Relaxed structures: Co(0001) on SiO2(001) (α-cristobalite structure)

The metal film is strained to fit the substrate, and the learned potential PET-MAD placed it. DFT then relaxed the substrate's upper half and the film's two nearest planes, with the rest of the film rigid.

The substrate's slab alone (48 O and 24 Si atoms), relaxed in r2SCAN+rVV10:
72
Lattice="4.8969 0 0 0 14.6908 0 0 0 31.147" pbc="T T F"
O 1.147 1.602 5.5
O 1.147 6.499 5.5
O 1.147 11.396 5.5
Si 1.541 2.886 6.191
Si 1.541 7.783 6.191
Si 1.541 12.68 6.191
O 3.012 3.51 6.319
O 3.012 8.407 6.319
O 3.012 13.304 6.319
O 0.602 3.777 7.143
O 0.602 8.673 7.143
O 0.602 13.57 7.143
Si 3.949 3.969 7.555
Si 3.949 8.866 7.555
Si 3.949 13.763 7.555
O 3.718 0.605 7.981
O 3.718 5.502 7.981
O 3.718 10.399 7.981
O 3.603 3.058 8.854
O 3.603 7.955 8.854
O 3.603 12.852 8.854
Si 3.369 1.516 9.265
Si 3.369 6.412 9.265
Si 3.369 11.309 9.265
O 1.819 1.313 9.672
O 1.819 6.21 9.672
O 1.819 11.107 9.672
O 4.269 1.137 10.552
O 4.269 6.034 10.552
O 4.269 10.931 10.552
Si 0.919 0.921 10.955
Si 0.919 5.818 10.955
Si 0.919 10.715 10.955
O 1.147 4.272 11.356
O 1.147 9.169 11.356
O 1.147 14.066 11.356
O 1.287 1.825 12.242
O 1.288 6.722 12.242
O 1.288 11.618 12.242
Si 1.52 3.37 12.644
Si 1.522 8.267 12.643
Si 1.526 13.163 12.64
O 3.075 13.374 13.038
O 3.066 3.583 13.053
O 3.068 8.478 13.052
O 0.62 3.765 13.925
O 0.622 8.661 13.925
O 0.628 13.558 13.923
Si 3.967 3.961 14.338
Si 3.97 8.862 14.336
Si 3.973 13.758 14.324
O 3.735 0.612 14.73
O 3.733 10.404 14.746
O 3.729 5.502 14.754
O 3.625 3.048 15.621
O 3.628 7.951 15.622
O 3.62 12.854 15.61
Si 3.394 1.511 16.038
Si 3.384 11.321 16.04
Si 3.393 6.418 16.051
O 1.832 11.13 16.441
O 1.847 1.314 16.454
O 1.844 6.237 16.472
O 4.332 1.038 17.267
O 4.331 5.957 17.285
O 4.319 10.874 17.28
Si 0.904 0.409 17.389
Si 0.902 5.325 17.401
Si 0.899 10.272 17.429
O 1.292 4.026 18.066
O 1.293 13.804 18.065
O 1.307 9.014 18.162

The substrate's slab alone (48 O and 24 Si atoms), relaxed in r2SCAN+rVV10:
72
Lattice="4.8969 0 0 0 14.6908 0 0 0 31.147" pbc="T T F"
O 1.147 1.602 5.5
O 1.147 6.499 5.5
O 1.147 11.396 5.5
Si 1.541 2.886 6.191
Si 1.541 7.783 6.191
Si 1.541 12.68 6.191
O 3.012 3.51 6.319
O 3.012 8.407 6.319
O 3.012 13.304 6.319
O 0.602 3.777 7.143
O 0.602 8.673 7.143
O 0.602 13.57 7.143
Si 3.949 3.969 7.555
Si 3.949 8.866 7.555
Si 3.949 13.763 7.555
O 3.718 0.605 7.981
O 3.718 5.502 7.981
O 3.718 10.399 7.981
O 3.603 3.058 8.854
O 3.603 7.955 8.854
O 3.603 12.852 8.854
Si 3.369 1.516 9.265
Si 3.369 6.412 9.265
Si 3.369 11.309 9.265
O 1.819 1.313 9.672
O 1.819 6.21 9.672
O 1.819 11.107 9.672
O 4.269 1.137 10.552
O 4.269 6.034 10.552
O 4.269 10.931 10.552
Si 0.919 0.921 10.955
Si 0.919 5.818 10.955
Si 0.919 10.715 10.955
O 1.147 4.272 11.356
O 1.147 9.169 11.356
O 1.147 14.066 11.356
O 1.301 1.824 12.239
O 1.301 6.721 12.239
O 1.301 11.618 12.239
Si 1.528 3.37 12.64
Si 1.528 8.267 12.64
Si 1.528 13.164 12.64
O 3.076 3.586 13.044
O 3.076 8.483 13.044
O 3.076 13.38 13.044
O 0.629 3.761 13.924
O 0.629 8.658 13.924
O 0.629 13.555 13.924
Si 3.975 3.964 14.33
Si 3.975 8.861 14.33
Si 3.975 13.758 14.33
O 3.74 0.611 14.741
O 3.74 5.508 14.741
O 3.74 10.404 14.741
O 3.627 3.055 15.615
O 3.627 7.952 15.615
O 3.627 12.848 15.615
Si 3.396 1.52 16.041
Si 3.396 6.417 16.041
Si 3.396 11.314 16.041
O 1.848 1.327 16.454
O 1.848 6.224 16.454
O 1.848 11.121 16.454
O 4.334 1.06 17.274
O 4.334 5.957 17.274
O 4.334 10.854 17.274
Si 0.907 0.433 17.401
Si 0.907 5.33 17.401
Si 0.907 10.227 17.401
O 1.299 4.039 18.086
O 1.299 8.936 18.086
O 1.299 13.833 18.086

The strained film alone (56 Co atoms), relaxed in r2SCAN+rVV10:
56
Lattice="4.8969 0 0 0 14.6908 0 0 0 31.147" pbc="T T F"
Co 1.683 0.117 20.259
Co 4.131 0.117 20.259
Co 0.634 2.216 20.259
Co 3.082 2.216 20.259
Co 2.033 4.314 20.259
Co 4.481 4.314 20.259
Co 0.983 6.413 20.259
Co 3.432 6.413 20.259
Co 2.382 8.512 20.259
Co 4.831 8.512 20.259
Co 1.333 10.611 20.259
Co 3.782 10.611 20.259
Co 0.284 12.709 20.259
Co 2.732 12.709 20.259
Co 1.887 1.509 22.207
Co 4.335 1.509 22.207
Co 0.837 3.607 22.207
Co 3.286 3.607 22.207
Co 2.237 5.706 22.207
Co 4.685 5.706 22.207
Co 1.187 7.805 22.207
Co 3.636 7.805 22.207
Co 0.138 9.903 22.207
Co 2.586 9.903 22.207
Co 1.537 12.002 22.207
Co 3.985 12.002 22.207
Co 0.488 14.101 22.207
Co 2.936 14.101 22.207
Co 1.651 0.117 24.266
Co 4.099 0.117 24.266
Co 0.601 2.216 24.266
Co 3.05 2.216 24.266
Co 2 4.315 24.266
Co 4.449 4.315 24.266
Co 0.951 6.413 24.266
Co 3.399 6.413 24.266
Co 2.35 8.512 24.266
Co 4.799 8.512 24.266
Co 1.301 10.611 24.266
Co 3.749 10.611 24.266
Co 0.251 12.709 24.266
Co 2.7 12.709 24.266
Co 1.767 1.517 26.27
Co 4.216 1.517 26.27
Co 0.718 3.615 26.27
Co 3.166 3.615 26.27
Co 2.117 5.714 26.27
Co 4.565 5.714 26.27
Co 1.068 7.813 26.27
Co 3.516 7.813 26.27
Co 0.018 9.911 26.27
Co 2.467 9.911 26.27
Co 1.417 12.01 26.27
Co 3.866 12.01 26.27
Co 0.368 14.109 26.27
Co 2.817 14.109 26.27
